Computed properties of K2MgHfTe4 (I-42m)

This crystal was modelled from K2MgSnTe4 (I-42m; itself a constructed crystal) by replacing Sn by Hf.

Structure relaxed by HSE06 in our DFT code. Also run on that structure: SCAN (GPAW). Relaxed separately: r2SCAN (our DFT code) and the machine-learned potential PET-OMAD-S.

Computing times, on virtual CPUs of a shared AMD EPYC server
Method | k-points | One run
HSE06 (our DFT code) | 4×4×4 | 2.7 min on 2 CPUs
r2SCAN (our DFT code) | 4×4×4 | 1.7 min on 1 CPU
SCAN (GPAW) | 4×4×4 | not given
B3PW91 (VASP) | 2×2×2 | not given
PET-OMAD-S | n/a | under 1 s on 1 CPU
One run is the wall time to compute the 8-atom cell from scratch, at fixed geometry with those k-points, plus any analysis of its bands, orbitals and charges, which differs between methods. Semilocal runs correct the energies, forces and stresses of B3PW91 (VASP) for a coarse k-mesh, and a single run's time leaves them out.

Spin-orbit coupling is left out of the properties listed below, though the crystal holds Te.

The crystal is tetragonal (I-42m). Its primitive cell in extended XYZ format, in Å:
8
Lattice="-4.4095 4.4095 3.6339 4.4095 -4.4095 3.6339 4.4095 4.4095 -3.6339" pbc="T T T"
Mg 0 0 0
K 4.409 0 0
K 0 4.409 0
Hf 0 0 3.634
Te -1.502 1.502 1.893
Te 1.502 1.502 5.375
Te 1.502 -1.502 1.893
Te 2.908 2.908 1.741

Hf has 4 Te at 2.75 Å; Mg has 4 Te at 2.84 Å.

Property | Method and value
Band gap (eV) | HSE06 gives 2.60, r2SCAN gives 2.16, SCAN gives 2.15
Formation energy (eV/atom) | HSE06 gives −1.063, r2SCAN gives −1.114, PET-OMAD-S gives −0.879
Volume per atom (Å³) | HSE06 gives 35.33, r2SCAN gives 35.20, PET-OMAD-S gives 33.29
Bulk modulus (GPa) | PET-OMAD-S gives 19
Harmonic-mean electron mass (m_e) | r2SCAN gives 1.032
Harmonic-mean hole mass (m_e) | r2SCAN gives 0.85
Shear modulus (GPa) | PET-OMAD-S gives 10
Debye temperature from elasticity (K) | PET-OMAD-S gives 146
Highest TO phonon at Γ (cm⁻¹) | HSE06 gives 255, r2SCAN gives 256, PET-OMAD-S gives 251

In HSE06 the gap is direct.

At 0 K, HSE06 finds no imaginary vibration at the zone centre.